Relaxed structures: Fm-3m NaI(100) on F-43m InSb(100)

2 cells of NaI(100) on 2 of InSb(100), with [010] along [001]; the film is strained by +2.3% and +2.3% in the plane and −0.8% along its normal. The learned potential PET-MAD placed the film on the substrate, for up to three pairs of terminations. DFT then relaxed up to 6 Å on each side of the interface, with the rest of the substrate held and the rest of the film rigid, and the same atoms of each slab alone.

The interface (12 I, 14 In, 12 Na and 14 Sb atoms), relaxed in r2SCAN+rVV10:
52
Lattice="4.6157 4.6157 0 -4.6157 4.6157 0 0 0 51.84" pbc="T T F"
Sb -0.364 2.307 6.616
In -2.288 6.902 6.641
Sb 0.401 6.923 6.618
In -4.61 4.614 8.312
In 0.002 4.613 8.311
Sb -2.303 4.629 9.97
Sb 2.312 4.602 9.967
In -2.308 2.308 11.583
In 2.308 2.308 11.583
Sb 0 2.308 13.215
Sb 0 6.923 13.215
In 0 0 14.847
In 0 4.616 14.847
Sb -2.308 4.616 16.479
Sb 2.308 4.616 16.479
In -2.308 2.308 18.11
In 2.308 2.308 18.11
Sb 0 2.308 19.742
Sb 0 6.923 19.742
In 0 0 21.374
In 0 4.616 21.374
Sb -2.295 4.616 22.995
Sb 2.294 4.616 22.995
In 2.305 2.308 24.63
In 2.305 6.923 24.631
Sb -0.002 1.925 26.299
Sb -0.002 7.303 26.3
In -0.002 4.614 26.757
I -2.153 4.612 29.395
I 2.166 4.613 29.394
Na 0.009 2.102 29.462
Na 0.008 7.121 29.462
I 0.01 2.255 32.595
Na -2.236 4.613 32.556
Na 2.257 4.611 32.555
I 0.01 6.971 32.595
Na 0.011 2.307 35.749
I -2.297 4.615 35.749
I 2.319 4.615 35.749
Na 0.011 6.923 35.749
I 0.011 2.307 38.916
Na -2.297 4.615 38.916
Na 2.319 4.615 38.916
I 0.011 6.923 38.916
I -2.295 4.616 42.049
I 2.321 4.616 42.049
Na 0.026 2.313 42.11
Na 0.026 6.929 42.11
Na -2.289 4.615 45.131
Na 2.326 4.615 45.131
I 0.016 2.305 45.29
I 0.016 6.921 45.29

The strained slab of Fm-3m NaI(100) alone (12 I and 12 Na atoms), relaxed in r2SCAN+rVV10:
24
Lattice="4.6157 4.6157 0 -4.6157 4.6157 0 0 0 30.24" pbc="T T F"
I -2.291 4.614 7.162
I 2.325 4.614 7.162
Na 0.018 2.305 7.322
Na 0.018 6.92 7.322
Na -2.292 4.615 10.344
Na 2.323 4.615 10.344
I 0.014 2.309 10.405
I 0.014 6.925 10.405
Na 0.013 2.308 13.537
I -2.295 4.616 13.537
I 2.321 4.616 13.537
Na 0.013 6.924 13.537
I 0.013 2.308 16.703
Na -2.295 4.616 16.703
Na 2.321 4.616 16.703
I 0.013 6.924 16.703
I -2.293 4.617 19.836
I 2.322 4.617 19.836
Na 0.028 2.314 19.897
Na 0.028 6.93 19.897
Na -2.288 4.616 22.918
Na 2.328 4.616 22.918
I 0.018 2.306 23.078
I 0.018 6.922 23.078

The interface (12 I, 14 In, 12 Na and 14 Sb atoms), relaxed in r2SCAN+rVV10:
52
Lattice="4.6157 4.6157 0 -4.6157 4.6157 0 0 0 56" pbc="T T F"
Sb 0.006 2.305 6.908
In 0.005 0.554 9.015
In 0.006 4.045 9.019
Sb -2.301 4.619 10.544
Sb 2.311 4.62 10.546
In -2.288 6.929 12.204
In 2.287 6.929 12.202
Sb 0 2.308 13.826
Sb 0 6.923 13.826
In 0 0 15.458
In 0 4.616 15.458
Sb -2.308 4.616 17.09
Sb 2.308 4.616 17.09
In -2.308 2.308 18.721
In 2.308 2.308 18.721
Sb 0 2.308 20.353
Sb 0 6.923 20.353
In 0 0 21.985
In 0 4.616 21.985
Sb -2.308 4.616 23.617
Sb 2.308 4.616 23.617
In 2.303 2.32 25.245
In 2.305 6.911 25.244
Sb -0.005 2.319 26.889
Sb -0.003 6.935 26.887
In -4.029 4.628 28.439
In -0.603 4.63 28.435
Sb -2.314 4.651 30.574
Na 2.301 2.302 33.245
Na -2.315 2.444 33.255
I 0.117 4.688 33.258
I 4.486 4.688 33.26
Na -0.033 0.094 36.421
I -2.314 2.429 36.413
I 2.301 2.374 36.41
Na 0.02 4.709 36.418
I -0.005 0.101 39.586
Na -2.313 2.409 39.586
Na 2.303 2.409 39.586
I -0.005 4.717 39.586
Na -0.005 0.101 42.752
I -2.313 2.409 42.752
I 2.303 2.409 42.752
Na -0.005 4.717 42.752
I -0.004 0.102 45.885
Na -2.298 2.415 45.946
Na 2.317 2.415 45.946
I -0.004 4.718 45.885
Na 0.002 0.101 48.967
Na 0.002 4.717 48.967
I -2.308 2.407 49.126
I 2.308 2.407 49.126
